Relaxed point defects in HgBe3Te4 (Pmn21)

Each is one defect in a periodic cell, named by the atoms that it adds and removes. Nearby atoms may have rearranged, and its site needn't be the most stable one. Unless it was free, the lattice is the bulk crystal's, which may come from another functional.

One interstitial H atom (Be18HHg6Te24, charge +1), loosely relaxed in r2SCAN+rVV10:
49
Lattice="0 7.1113 -6.8092 8.2471 0 -6.8092 -8.2471 -7.1113 -6.8092" pbc="T T T"
Te -0.008 1.071 -17.571
Be 0 -1.296 -17.008
Be 2.038 2.356 -17.018
Te 0.014 -1.526 -14.56
Te 2.227 2.387 -14.553
Te -4.098 -1.124 -14.174
Be -2.063 -2.43 -13.616
Be 2.092 -2.441 -13.616
Be -4.127 1.234 -13.59
Be 4.116 1.211 -13.573
Be 6.161 4.733 -13.619
Hg -0.023 -5.955 -13.531
Hg -0.042 1.071 -13.522
Te -6.368 -2.497 -11.158
Te -1.879 -2.507 -11.164
Te 1.888 -2.521 -11.162
Te -4.129 1.436 -11.152
Te 1.886 4.605 -11.156
Te 6.374 4.624 -11.158
Te -4.136 -5.668 -11.144
Te 4.121 1.437 -11.144
Te -0.011 1.067 -10.731
Be 0 -1.311 -10.276
Be -6.189 -4.719 -10.179
Be -2.058 -4.747 -10.216
Be -2.065 2.373 -10.229
Be 2.033 2.37 -10.229
Be 6.166 2.396 -10.18
Hg -4.116 -1.176 -10.149
Hg 4.115 -1.177 -10.142
Hg 4.13 5.946 -10.132
Te 0.011 -1.712 -7.807
Te -2.352 2.495 -7.779
Te 2.3 2.498 -7.781
Te 0.005 5.635 -7.764
Te -5.999 -4.675 -7.737
Te -2.263 -4.702 -7.748
Te 5.964 2.443 -7.731
Te -4.11 -1.153 -7.374
Te 4.109 -1.12 -7.371
H -0.017 -0.112 -7.263
Be -2.135 -2.489 -6.78
Be 2.161 -2.494 -6.776
Be 4.115 1.242 -6.762
Be 2.106 4.736 -6.811
Hg -0.028 1.838 -6.496
Te -1.879 -2.496 -4.348
Te -0.009 1.086 -3.879
Be -0.001 -1.319 -3.409

One interstitial H atom (Be18HHg6Te24, charge -1), loosely relaxed in r2SCAN+rVV10:
49
Lattice="0 7.1113 -6.8092 8.2471 0 -6.8092 -8.2471 -7.1113 -6.8092" pbc="T T T"
Te -0.019 1.113 -17.582
Be -0.058 -1.257 -16.981
Be 2.032 2.425 -16.991
Te -0.014 -1.555 -14.588
Te 2.214 2.449 -14.544
Te -4.142 -1.143 -14.189
Be -2.073 -2.385 -13.667
Be -4.136 1.242 -13.652
Hg -0.066 1.019 -13.624
Be 4.129 1.297 -13.613
Be 6.183 4.728 -13.628
Hg -0.032 -5.911 -13.537
Te -4.141 -5.626 -11.169
Te -6.394 -2.453 -11.155
Te -1.907 -2.455 -11.183
Te -4.153 1.495 -11.197
Te 4.099 1.485 -11.166
Te 1.86 4.646 -11.166
Te 6.351 4.653 -11.177
Te 1.832 -2.457 -11.106
Te -0.038 1.13 -10.811
Be -2.082 2.44 -10.259
Be -6.214 -4.682 -10.218
Be -2.064 -4.688 -10.221
Be -0.051 -1.235 -10.219
Hg -4.144 -1.069 -10.181
Be 2.012 2.411 -10.222
Be 6.165 2.415 -10.224
Hg 4.088 -1.152 -10.142
Hg 4.111 5.977 -10.142
Te -6.011 -4.679 -7.786
Te -2.266 -4.637 -7.776
Te 0.031 -1.468 -7.764
Te -2.283 2.508 -7.789
Te 2.21 2.468 -7.76
Te 5.948 2.467 -7.771
Te -0.002 5.664 -7.749
Te 4.13 -1.107 -7.36
Te -4.002 -1.046 -7.427
Be -2.051 -2.391 -6.819
Be 2.09 -2.408 -6.82
Hg -0.066 1.151 -6.754
Be 4.098 1.271 -6.803
Be 2.06 4.711 -6.799
Be -5.266 -2.823 -6.396
H -4.187 -3.409 -5.809
Te -1.874 -2.416 -4.358
Te -0.018 1.124 -3.976
Be -0.011 -1.25 -3.39

One interstitial H atom (Be36HHg12Te48, atomic moments summing to 0.6 μB), relaxed in r2SCAN+rVV10:
97
Lattice="8.2471 7.1113 -6.8092 -8.2471 7.1113 -6.8092 0 14.2226 6.8092" pbc="T T T"
Te -1.889 11.764 -11.176
Te 1.886 11.763 -11.175
Te -0.003 15.337 -10.773
Be 0.001 19.988 -10.297
Be -0.001 12.949 -10.221
Te 0 19.491 -7.911
Te -6.011 9.575 -7.782
Te -2.242 9.606 -7.752
Te 2.236 9.607 -7.751
Te 6.007 9.576 -7.783
Te -0.001 12.759 -7.768
Te -2.275 16.636 -7.767
Te 2.273 16.636 -7.766
Te -4.134 13.095 -7.373
Te 4.132 13.095 -7.372
H -0.016 21.257 -7.371
Be -4.118 8.414 -6.813
Be 4.114 8.416 -6.813
Be -6.178 11.807 -6.84
Be -2.068 11.836 -6.804
Be 2.067 11.836 -6.803
Be 6.18 11.809 -6.841
Be -4.161 15.474 -6.811
Be 4.161 15.474 -6.811
Be -2.117 18.868 -6.82
Be 2.12 18.87 -6.818
Hg -0.003 8.268 -6.736
Hg -0.002 15.371 -6.734
Hg -0.011 22.902 -6.607
Te -1.883 4.639 -4.369
Te 1.88 4.64 -4.367
Te -4.116 8.57 -4.362
Te 4.111 8.571 -4.362
Te -6.34 11.724 -4.395
Te 6.34 11.726 -4.397
Te -1.882 11.753 -4.355
Te 1.882 11.751 -4.352
Te -4.129 15.683 -4.363
Te 4.124 15.683 -4.362
Te -1.886 18.866 -4.374
Te 1.887 18.866 -4.373
Te -4.119 22.802 -4.365
Te 4.114 22.803 -4.365
Te -0.002 8.224 -3.964
Te -0.003 15.342 -3.961
Te -0.003 22.486 -3.872
Be -0.001 5.834 -3.414
Be -6.185 9.496 -3.414
Be -2.051 9.51 -3.405
Be 2.047 9.51 -3.402
Be 6.18 9.498 -3.415
Be 0 12.95 -3.407
Be -6.186 16.636 -3.41
Be -2.059 16.628 -3.415
Be 2.054 16.627 -3.414
Be 6.18 16.639 -3.412
Be 0 20.068 -3.431
Be -2.067 23.757 -3.39
Be 2.061 23.756 -3.389
Hg -4.121 5.963 -3.333
Hg 4.12 5.966 -3.334
Hg -4.126 13.074 -3.339
Hg 4.127 13.074 -3.34
Hg -4.124 20.192 -3.335
Hg 4.127 20.193 -3.335
Te 0 5.651 -0.961
Te 0.002 12.766 -0.959
Te -2.237 16.706 -0.964
Te 2.227 16.704 -0.962
Te -5.931 16.787 -0.983
Te 5.915 16.794 -0.985
Te 0.001 19.881 -0.969
Te -2.222 9.582 -0.95
Te 2.218 9.582 -0.948
Te -4.13 13.115 -0.57
Te 4.132 13.114 -0.569
Te -4.102 20.254 -0.564
Te 4.097 20.258 -0.565
Be -2.066 11.83 -0.013
Be 2.069 11.829 -0.01
Be -4.119 15.518 -0.008
Be 4.112 15.517 -0.007
Be -2.062 18.945 -0.01
Be 2.062 18.943 -0.009
Be -6.156 18.992 -0.008
Be 6.153 18.998 -0.009
Hg -0.003 1.156 0.077
Hg -0.003 8.245 0.135
Hg -0.005 15.382 0.062
Te -1.882 11.76 2.438
Te 1.883 11.758 2.441
Te -0.002 15.341 2.834
Te -0.003 8.203 2.917
Be 0 12.956 3.395
Be -2.058 16.62 3.385
Be 2.053 16.621 3.386
Te -0.001 12.779 5.848
